Relaxed crystal structures

Mn3AlC (Pm-3m), no spin, relaxed in r2SCAN:
{"group": "Pm-3m", "cell": {"a": 3.748}, "sites": [["Mn", "3c", 0, 0.5, 0.5], ["Al", "1a", 0, 0, 0], ["C", "1b", 0.5, 0.5, 0.5]]}

Fe3AlC (R-3m), relaxed in r2SCAN:
{"group": "R-3m", "cell": {"a": 5.304, "c": 6.837}, "sites": [["Fe", "9d", 0.5, 0, 0.5], ["Al", "3b", 0, 0, 0.5], ["C", "3a", 0, 0, 0]]}

Cr3AlC (Pm-3m), relaxed in r2SCAN:
{"group": "Pm-3m", "cell": {"a": 3.944}, "sites": [["Cr", "3c", 0, 0.5, 0.5], ["Al", "1a", 0, 0, 0], ["C", "1b", 0.5, 0.5, 0.5]]}

Cr3AlC (Pm-3m), no spin, relaxed in r2SCAN:
{"group": "Pm-3m", "cell": {"a": 3.831}, "sites": [["Cr", "3c", 0, 0.5, 0.5], ["Al", "1a", 0, 0, 0], ["C", "1b", 0.5, 0.5, 0.5]]}

Cr3GaC (Pm-3m), relaxed in r2SCAN:
{"group": "Pm-3m", "cell": {"a": 3.952}, "sites": [["Cr", "3c", 0, 0.5, 0.5], ["Ga", "1a", 0, 0, 0], ["C", "1b", 0.5, 0.5, 0.5]]}

V3AlC (Pm-3m), relaxed in r2SCAN:
{"group": "Pm-3m", "cell": {"a": 3.986}, "sites": [["V", "3c", 0, 0.5, 0.5], ["Al", "1a", 0, 0, 0], ["C", "1b", 0.5, 0.5, 0.5]]}

Cr3SnC (Pm-3m), relaxed in r2SCAN:
{"group": "Pm-3m", "cell": {"a": 4.08}, "sites": [["Cr", "3c", 0, 0.5, 0.5], ["Sn", "1a", 0, 0, 0], ["C", "1b", 0.5, 0.5, 0.5]]}

Ti3ZnC (Pm-3m), relaxed in r2SCAN:
{"group": "Pm-3m", "cell": {"a": 4.148}, "sites": [["Ti", "3c", 0, 0.5, 0.5], ["Zn", "1a", 0, 0, 0], ["C", "1b", 0.5, 0.5, 0.5]]}

Cr3ZnC (R-3m), relaxed in r2SCAN:
{"group": "R-3m", "cell": {"a": 5.705, "c": 6.646}, "sites": [["Cr", "9d", 0.5, 0, 0.5], ["Zn", "3b", 0, 0, 0.5], ["C", "3a", 0, 0, 0]]}

Mn4C (Pm-3m), relaxed in r2SCAN:
{"group": "Pm-3m", "cell": {"a": 3.998}, "sites": [["Mn", "3c", 0, 0.5, 0.5], ["Mn", "1a", 0, 0, 0], ["C", "1b", 0.5, 0.5, 0.5]]}
